Relaxed structures: Fm-3m Au(100) on Fm-3m ScAs(100)

9 cells of Au(100) on 5 of ScAs(100), with [01-1] along [01-3]; the film is strained by −0.8% and −0.8% in the plane and +1.3% along its normal. The learned potential PET-MAD placed the film on the substrate, for up to three pairs of terminations. DFT then relaxed up to 6 Å on each side of the interface, with the rest of the substrate held and the rest of the film rigid, and the same atoms of each slab alone.

The interface (As25Au54Sc25), relaxed in r2SCAN+rVV10:
104
Lattice="3.868 7.7361 0 -7.7361 3.868 0 0 0 38.4" pbc="T T F"
As -1.932 1.936 7.267
As -5.8 5.804 7.267
As -1.932 5.804 7.267
As 1.936 5.804 7.267
As -1.932 9.672 7.267
Sc -0.002 0.005 7.447
Sc -3.87 3.873 7.447
Sc -0.002 3.873 7.447
Sc -3.87 7.741 7.447
Sc -0.002 7.741 7.447
As -0.001 0.001 10.086
Sc -1.934 1.936 10.065
As -3.869 3.869 10.086
As -0.001 3.869 10.086
Sc -5.802 5.804 10.065
Sc -1.934 5.804 10.065
Sc 1.934 5.804 10.065
As -3.869 7.737 10.086
As -0.001 7.737 10.086
Sc -1.934 9.672 10.065
Sc 0 0 12.804
As -1.934 1.934 12.804
Sc -3.868 3.868 12.804
Sc 0 3.868 12.804
As -5.802 5.802 12.804
As -1.934 5.802 12.804
As 1.934 5.802 12.804
Sc -3.868 7.736 12.804
Sc 0 7.736 12.804
As -1.934 9.67 12.804
As -0.013 0.008 15.532
Sc -1.936 1.946 15.528
As -3.869 3.881 15.53
As 0.001 3.863 15.546
Sc -5.809 5.803 15.529
Sc -1.924 5.799 15.521
Sc 1.934 5.793 15.514
As -3.865 7.726 15.525
As 0.008 7.74 15.509
Sc -1.937 9.679 15.499
Sc -3.872 3.822 18.211
Sc -7.694 3.888 18.221
Sc 0.004 3.909 18.241
Sc -0.021 7.729 18.167
Sc -3.903 7.752 18.208
As -1.952 9.657 18.202
As -1.938 5.822 18.314
As 1.956 5.829 18.27
As -1.958 1.932 18.362
As -5.793 5.792 18.355
Au 0.568 2.239 20.648
Au -1.97 3.604 20.614
Au 1.928 4.815 20.634
Au -0.671 6.197 20.622
Au -4.489 4.984 20.741
Au 0.638 8.758 20.734
Au -1.96 10.133 20.681
Au 3.147 7.425 20.881
Au -3.194 7.519 20.892
Au -0.025 4.231 22.687
Au -1.309 1.703 22.833
Au -3.891 3.003 22.756
Au -6.46 4.257 22.805
Au -2.567 5.516 22.828
Au 1.2 6.787 22.807
Au -5.213 6.858 22.814
Au -1.256 8.161 22.813
Au -3.888 9.411 22.864
Au 0.626 2.325 24.876
Au -1.949 3.612 24.877
Au -4.542 4.919 24.877
Au 1.891 4.904 24.877
Au -0.677 6.176 24.88
Au -3.226 7.478 24.884
Au 3.18 7.476 24.885
Au 0.634 8.792 24.881
Au -1.945 10.069 24.882
Au -1.313 1.681 26.951
Au -3.892 2.971 26.951
Au -6.471 4.26 26.951
Au -0.024 4.26 26.951
Au -2.603 5.549 26.951
Au -5.181 6.839 26.951
Au 1.265 6.839 26.951
Au -1.313 8.128 26.951
Au -3.892 9.417 26.951
Au 0.614 2.316 29.048
Au -1.965 3.605 29.048
Au -4.543 4.894 29.048
Au 1.903 4.894 29.048
Au -0.675 6.184 29.048
Au -3.254 7.473 29.048
Au 3.193 7.473 29.048
Au 0.614 8.762 29.048
Au -1.965 10.052 29.048
Au -1.319 1.671 31.121
Au -3.897 2.961 31.121
Au -6.476 4.25 31.121
Au -0.029 4.25 31.121
Au -2.608 5.539 31.121
Au -5.187 6.829 31.121
Au 1.26 6.829 31.121
Au -1.319 8.118 31.121
Au -3.897 9.407 31.121

The strained slab of Fm-3m Au(100) alone (Au54), relaxed in r2SCAN+rVV10:
54
Lattice="3.868 7.7361 0 -7.7361 3.868 0 0 0 24" pbc="T T F"
Au 0.62 2.332 6.885
Au -1.959 3.622 6.885
Au -4.538 4.911 6.885
Au 1.909 4.911 6.885
Au -0.67 6.2 6.885
Au -3.248 7.49 6.885
Au 3.198 7.49 6.885
Au 0.62 8.779 6.885
Au -1.959 10.068 6.885
Au -1.315 1.688 8.908
Au -3.893 2.977 8.908
Au -6.472 4.267 8.908
Au -0.025 4.266 8.908
Au -2.604 5.556 8.908
Au -5.183 6.845 8.908
Au 1.264 6.845 8.908
Au -1.314 8.134 8.908
Au -3.893 9.424 8.908
Au 0.619 2.333 10.967
Au -1.959 3.623 10.967
Au -4.538 4.912 10.967
Au 1.909 4.912 10.967
Au -0.67 6.201 10.967
Au -3.249 7.491 10.967
Au 3.198 7.491 10.967
Au 0.619 8.78 10.967
Au -1.959 10.069 10.967
Au -1.314 1.688 13.043
Au -3.893 2.978 13.043
Au -6.472 4.267 13.043
Au -0.025 4.267 13.043
Au -2.604 5.556 13.043
Au -5.183 6.846 13.043
Au 1.264 6.846 13.043
Au -1.314 8.135 13.043
Au -3.893 9.424 13.043
Au 0.613 2.323 15.14
Au -1.966 3.612 15.14
Au -4.545 4.901 15.14
Au 1.902 4.901 15.14
Au -0.677 6.191 15.14
Au -3.255 7.48 15.14
Au 3.192 7.48 15.14
Au 0.613 8.769 15.14
Au -1.966 10.059 15.14
Au -1.32 1.678 17.213
Au -3.898 2.968 17.213
Au -6.477 4.257 17.213
Au -0.03 4.257 17.213
Au -2.609 5.546 17.213
Au -5.188 6.836 17.213
Au 1.259 6.836 17.213
Au -1.32 8.125 17.213
Au -3.898 9.414 17.213
